Relaxed structures: Li2RaSnSe4

In Li2RaSnSe4, a fraction x of the Li atoms was replaced by Na. Every composition used one cell of 8 atoms with 2 of these sites, and the atoms and the lattice relaxed.

Li2RaSnSe4 (I-42m), relaxed in PBEsol (VASP):
{"group": "I-42m", "cell": {"a": 7.131, "c": 8.583}, "sites": [["Li", "4d", 0, 0.5, 0.25], ["Ra", "2a", 0, 0, 0], ["Se", "8i", 0.2036, 0.2036, 0.3262], ["Sn", "2b", 0, 0, 0.5]]}

Li2RaSnSe4 (I-42m), relaxed in MS-PBEl (VASP):
{"group": "I-42m", "cell": {"a": 7.208, "c": 8.893}, "sites": [["Li", "4d", 0, 0.5, 0.25], ["Ra", "2a", 0, 0, 0], ["Se", "8i", 0.2015, 0.2015, 0.3305], ["Sn", "2b", 0, 0, 0.5]]}

NaLiRaSnSe4 (I-4), relaxed in PBEsol (VASP):
{"group": "I-4", "cell": {"a": 7.348, "c": 8.43}, "sites": [["Li", "2d", 0, 0.5, 0.75], ["Na", "2c", 0, 0.5, 0.25], ["Ra", "2a", 0, 0, 0], ["Se", "8g", 0.1845, 0.783, 0.6707], ["Sn", "2b", 0, 0, 0.5]]}

NaLiRaSnSe4 (I-4), relaxed in MS-PBEl (VASP):
{"group": "I-4", "cell": {"a": 7.444, "c": 8.72}, "sites": [["Li", "2d", 0, 0.5, 0.75], ["Na", "2c", 0, 0.5, 0.25], ["Ra", "2a", 0, 0, 0], ["Se", "8g", 0.1823, 0.786, 0.6672], ["Sn", "2b", 0, 0, 0.5]]}

Na2RaSnSe4 (I-42m), relaxed in PBEsol (VASP):
{"group": "I-42m", "cell": {"a": 7.607, "c": 8.331}, "sites": [["Na", "4d", 0, 0.5, 0.25], ["Ra", "2a", 0, 0, 0], ["Se", "8i", 0.1957, 0.1957, 0.3294], ["Sn", "2b", 0, 0, 0.5]]}

Na2RaSnSe4 (I-42m), relaxed in MS-PBEl (VASP):
{"group": "I-42m", "cell": {"a": 7.729, "c": 8.566}, "sites": [["Na", "4d", 0, 0.5, 0.25], ["Ra", "2a", 0, 0, 0], ["Se", "8i", 0.1924, 0.1924, 0.3314], ["Sn", "2b", 0, 0, 0.5]]}

Na2RaSnSe4 (I-42m), relaxed in HSE06 (VASP):
{"group": "I-42m", "cell": {"a": 7.641, "c": 8.533}, "sites": [["Na", "4d", 0, 0.5, 0.25], ["Ra", "2a", 0, 0, 0], ["Se", "8i", 0.1929, 0.1929, 0.3322], ["Sn", "2b", 0, 0, 0.5]]}
